Relaxed point defects in InP (P63mc)

Each is one defect in a periodic cell, named by the atoms that it adds and removes. Nearby atoms may have rearranged, and its site needn't be the most stable one. Unless it was free, the lattice is the bulk crystal's, which may come from another functional.

Ag in place of one In atom (AgIn23P24, charge -2), loosely relaxed in r2SCAN:
48
Lattice="8.3403 0 -6.8422 -4.1702 7.2229 -6.8422 4.1702 7.2229 6.8422" pbc="T T T"
In 4.196 4.84 -10.274
In 6.22 8.464 -10.254
P 4.169 4.793 -7.703
P 2.069 8.412 -7.689
P 6.239 8.41 -7.68
In 2.079 5.997 -6.857
In 6.301 5.975 -6.869
In -2.097 6.076 -6.88
In 8.322 9.634 -6.854
Ag 8.317 2.389 -6.817
In 4.151 9.614 -6.844
P 4.199 2.407 -4.301
P 8.363 2.417 -4.339
P -2.064 6.046 -4.298
P 2.106 6.029 -4.289
P 6.289 6.017 -4.283
P 0.002 9.634 -4.285
P 4.19 9.643 -4.274
P 8.366 9.646 -4.287
P 6.273 13.27 -4.285
In 2.127 1.225 -3.368
In 6.331 1.253 -3.422
In 0.01 4.845 -3.375
In 4.199 4.813 -3.433
In 8.371 4.76 -3.412
In 2.094 8.441 -3.428
In 6.283 8.425 -3.429
In 10.446 8.423 -3.372
In 4.196 12.061 -3.425
P 4.139 4.793 -0.86
P 2.066 8.419 -0.862
P 6.223 8.413 -0.862
P -0.023 12.047 -0.862
P 4.151 12.021 -0.859
P 1.998 1.24 -0.842
P -0.016 4.717 -0.849
P 8.316 4.802 -0.84
P 10.473 8.453 -0.845
In 4.102 2.348 -0.029
In 2.001 5.978 -0.036
In 6.22 5.997 -0.009
In 10.389 6.072 -0.03
In 4.145 9.617 0.017
In 8.365 9.567 -0.041
P 2.086 6.028 2.545
P 6.27 6.04 2.559
P 4.191 9.647 2.568
In 4.179 4.827 3.408

Ag in place of one In atom (AgIn23P24, atomic moments summing to 1.2 μB), loosely relaxed in r2SCAN:
48
Lattice="8.3403 0 -6.8422 -4.1702 7.2229 -6.8422 4.1702 7.2229 6.8422" pbc="T T T"
In 4.186 4.83 -10.275
P 4.162 4.808 -7.703
P 2.061 8.427 -7.699
P 6.227 8.437 -7.719
In 2.072 6.003 -6.853
In 6.261 6.017 -6.861
Ag 8.332 2.389 -6.821
In 4.152 9.636 -6.835
P 4.177 2.415 -4.275
P 8.338 2.452 -4.346
P -2.06 6.025 -4.278
P 2.082 6.022 -4.275
P 6.264 6.04 -4.288
P 0.009 9.634 -4.296
P 4.183 9.641 -4.275
P 8.361 9.636 -4.279
P 6.271 13.264 -4.288
In -2.099 8.45 -3.459
In 2.107 1.19 -3.386
In 6.284 1.234 -3.432
In 0.01 4.801 -3.374
In 4.184 4.829 -3.433
In 8.345 4.815 -3.422
In 2.094 8.431 -3.429
In 6.274 8.436 -3.424
In 0.012 12.037 -3.431
In 4.187 12.054 -3.432
P 4.14 4.799 -0.866
P 8.327 4.824 -0.855
P 2.077 8.405 -0.864
P 6.267 8.409 -0.862
P -0.001 12.025 -0.861
P 4.167 12.013 -0.87
P 1.981 1.202 -0.84
P -0.033 4.736 -0.801
P 10.489 8.451 -0.841
In 4.099 2.375 -0.027
In 2.041 5.991 -0.001
In 6.23 6.003 -0.004
In 10.434 6.037 -0.018
In -0.008 9.62 -0.013
In 4.174 9.609 -0.005
In 8.374 9.612 -0.005
In 2.095 13.246 -0.024
P 2.094 6.031 2.571
P 6.264 6.021 2.555
P 4.2 9.632 2.554
In 2.12 8.436 3.436

Ag in place of one In atom (AgIn23P24, charge +2, atomic moments summing to 1.1 μB), loosely relaxed in r2SCAN:
48
Lattice="8.3403 0 -6.8422 -4.1702 7.2229 -6.8422 4.1702 7.2229 6.8422" pbc="T T T"
In 2.092 8.426 -10.266
P 4.152 4.808 -7.707
P 2.064 8.437 -7.702
P 6.252 8.409 -7.701
In 6.265 5.977 -6.857
In 4.19 2.407 -6.838
Ag 8.308 2.394 -6.807
In -2.11 6.042 -6.832
In 2.079 6.019 -6.848
In 4.172 9.629 -6.824
P 8.347 2.4 -4.35
P 4.174 2.41 -4.275
P -2.074 6.022 -4.266
P 2.093 6.022 -4.284
P 6.266 6.018 -4.298
P 0.008 9.635 -4.28
P 4.18 9.637 -4.272
P 8.352 9.634 -4.281
P 6.261 13.252 -4.289
In 2.075 1.213 -3.403
In 0.014 4.8 -3.425
In 4.182 4.818 -3.438
In 8.346 4.8 -3.435
In -2.085 8.43 -3.424
In 2.092 8.422 -3.427
In 6.272 8.423 -3.435
In 0.007 12.034 -3.419
In 4.174 12.05 -3.424
In 8.34 12.039 -3.43
P 0.009 4.703 -0.856
P 4.166 4.816 -0.877
P 8.331 4.815 -0.871
P 2.074 8.398 -0.871
P 6.262 8.414 -0.878
P -0.01 12.032 -0.859
P 4.148 12.057 -0.867
P 1.991 1.268 -0.831
P 10.475 8.465 -0.848
In 4.154 2.428 0.008
In 2.09 5.998 0.005
In 6.25 6.019 0.014
In 10.44 6.043 -0.006
In 0.01 9.627 -0.003
In 4.168 9.631 -0.023
P 4.173 9.63 2.531
P 2.095 6.02 2.565
P 6.255 6.03 2.568
In 2.098 8.427 3.426

Ag in place of one In atom (AgIn23P24, charge +4), loosely relaxed in r2SCAN:
48
Lattice="8.3403 0 -6.8422 -4.1702 7.2229 -6.8422 4.1702 7.2229 6.8422" pbc="T T T"
In 4.179 4.845 -10.257
In 6.205 8.495 -10.289
P 4.173 4.858 -7.692
P 2.137 8.417 -7.75
P 6.209 8.397 -7.708
In 2.054 6.027 -6.815
In 6.266 6.006 -6.802
In 8.322 9.455 -6.789
In 4.2 9.653 -6.805
In 6.364 13.055 -6.773
Ag 8.33 2.538 -6.694
In 0.4 9.852 -6.704
In 3.74 2.647 -6.648
P 8.335 2.587 -4.283
P 6.264 6.09 -4.251
P 6.287 13.293 -4.263
P 4.148 2.455 -4.179
P -2.085 6.074 -4.219
P 2.088 6.068 -4.249
P 0.014 9.633 -4.248
P 4.171 9.706 -4.25
P 8.37 9.65 -4.213
In 6.301 1.259 -3.496
In 4.183 4.907 -3.421
In 2.109 8.452 -3.397
In 6.25 8.486 -3.441
In 0.019 12.031 -3.384
In 4.176 12.123 -3.436
In 0.003 4.884 -3.348
In 8.333 4.933 -3.341
P 1.09 0.734 -1.183
P 11.5 7.965 -1.202
P 4.173 4.863 -0.861
P 2.078 8.349 -0.854
P 6.214 8.417 -0.883
P 4.148 12.11 -0.88
P 0.017 4.783 -0.76
P 8.352 4.867 -0.795
P 0.024 11.795 -0.834
In 4.103 9.668 -0.126
In 6.26 6.048 0.04
In 2.088 5.99 0.085
In 2.007 13.04 0.106
P 4.191 9.812 2.415
P 2.124 6.043 2.638
P 6.238 6.054 2.59
In 2.195 8.519 3.232
In 6.155 8.507 3.26

Ag in place of one In atom (AgIn23P24, charge -1, atomic moments summing to 0.6 μB), loosely relaxed in r2SCAN:
48
Lattice="8.3403 0 -6.8422 -4.1702 7.2229 -6.8422 4.1702 7.2229 6.8422" pbc="T T T"
In 4.203 4.833 -10.276
In 2.155 8.467 -10.25
In 6.225 8.447 -10.25
P 4.173 4.811 -7.707
P 2.053 8.429 -7.683
P 6.237 8.42 -7.683
In 2.079 6.004 -6.856
In 6.29 5.998 -6.861
Ag 8.322 2.384 -6.807
In 4.156 9.633 -6.835
P 4.204 2.403 -4.29
P 8.369 2.417 -4.339
P -2.062 6.04 -4.301
P 2.101 6.019 -4.29
P 6.288 6.012 -4.282
P -0.001 9.624 -4.285
P 4.194 9.637 -4.272
P 8.368 9.642 -4.29
P 6.283 13.269 -4.28
In 2.117 1.204 -3.39
In 0.005 4.832 -3.391
In 4.196 4.815 -3.439
In 8.365 4.764 -3.41
In 2.096 8.43 -3.434
In 6.29 8.42 -3.437
In 4.197 12.055 -3.435
P 1.974 1.2 -0.858
P -0.05 4.705 -0.859
P 4.139 4.791 -0.868
P 2.081 8.391 -0.868
P 6.279 8.406 -0.871
P 10.503 8.455 -0.884
P -0.002 12.025 -0.874
P 4.166 12.013 -0.874
P 8.343 4.829 -0.842
In 4.081 2.362 -0.015
In 2.006 5.957 -0.028
In 6.232 5.995 -0.009
In 10.447 6.058 -0.01
In -0.001 9.618 -0.015
In 4.179 9.604 -0.013
In 8.396 9.611 -0.02
In 2.091 13.259 -0.034
P 2.087 6.017 2.546
P 6.27 6.024 2.55
P 4.206 9.644 2.538
In 4.181 4.815 3.4
In 2.124 8.427 3.414

Ag in place of one In atom (AgIn23P24, charge +1, atomic moments summing to 0.6 μB), loosely relaxed in r2SCAN:
48
Lattice="8.3403 0 -6.8422 -4.1702 7.2229 -6.8422 4.1702 7.2229 6.8422" pbc="T T T"
In 4.167 4.831 -10.264
In 6.222 8.444 -10.284
P 4.15 4.823 -7.694
P 2.038 8.444 -7.69
P 6.212 8.45 -7.709
In 4.214 2.412 -6.836
Ag 8.32 2.399 -6.809
In 2.061 6.017 -6.838
In 6.248 6.038 -6.848
In 8.328 9.631 -6.847
In 4.144 9.655 -6.819
P 4.161 2.42 -4.268
P 8.328 2.465 -4.347
P -2.081 6.028 -4.271
P 2.061 6.023 -4.265
P 6.244 6.045 -4.279
P -0.014 9.639 -4.284
P 4.165 9.646 -4.264
P 8.344 9.642 -4.275
P 6.257 13.274 -4.28
In 2.079 1.188 -3.384
In 6.264 1.235 -3.415
In -0.014 4.802 -3.366
In 4.164 4.833 -3.426
In 8.319 4.821 -3.406
In 2.074 8.431 -3.422
In 6.258 8.441 -3.417
In 4.167 12.058 -3.426
P 4.124 4.816 -0.862
P 2.066 8.41 -0.86
P 6.272 8.418 -0.859
P -0.01 12.031 -0.858
P 4.155 12.025 -0.868
P 1.953 1.204 -0.835
P -0.058 4.735 -0.793
P 8.319 4.844 -0.843
P 10.508 8.466 -0.849
In 4.086 2.406 -0.004
In 2.032 6.004 0.014
In 6.224 6.019 0.01
In 10.444 6.047 -0.001
In 4.176 9.622 -0.006
In 2.088 13.247 -0.013
P 2.071 6.031 2.578
P 6.245 6.023 2.561
P 4.183 9.64 2.55
In 4.161 4.817 3.42
In 2.101 8.439 3.427

Ag in place of one In atom (AgIn23P24, charge +3, atomic moments summing to 0.6 μB), loosely relaxed in r2SCAN:
48
Lattice="8.3403 0 -6.8422 -4.1702 7.2229 -6.8422 4.1702 7.2229 6.8422" pbc="T T T"
In 4.185 4.827 -10.264
In 6.194 8.483 -10.268
P 4.168 4.852 -7.698
P 2.124 8.417 -7.741
P 6.202 8.391 -7.7
In 2.051 6.029 -6.816
In 6.267 6.003 -6.802
In 8.322 9.446 -6.787
In 4.194 9.658 -6.8
In 6.362 13.056 -6.774
Ag 8.326 2.545 -6.7
In 0.387 9.847 -6.689
In 3.72 2.649 -6.644
P 8.341 2.562 -4.281
P 2.098 6.066 -4.262
P 6.268 6.067 -4.253
P 6.294 13.29 -4.265
P 4.145 2.437 -4.179
P -2.093 6.073 -4.235
P 0.005 9.62 -4.239
P 8.373 9.632 -4.217
P 4.175 9.703 -4.247
In 6.319 1.259 -3.478
In 0.012 4.902 -3.368
In 4.188 4.892 -3.419
In 2.118 8.45 -3.401
In 6.257 8.467 -3.445
In 0.009 12.024 -3.387
In 4.182 12.125 -3.441
In 8.341 4.908 -3.339
P 1.066 0.733 -1.186
P 11.481 7.954 -1.212
P 4.157 4.852 -0.862
P 2.076 8.346 -0.859
P 6.201 8.409 -0.888
P 4.137 12.118 -0.892
P -0.003 4.79 -0.806
P 8.345 4.871 -0.796
P 0.007 11.778 -0.84
In 4.097 9.678 -0.132
In 6.246 6.041 0.044
In 2.06 5.981 0.069
In 1.987 13.041 0.094
P 4.188 9.815 2.404
P 2.114 6.031 2.622
P 6.229 6.043 2.59
In 2.211 8.508 3.223
In 6.139 8.499 3.259
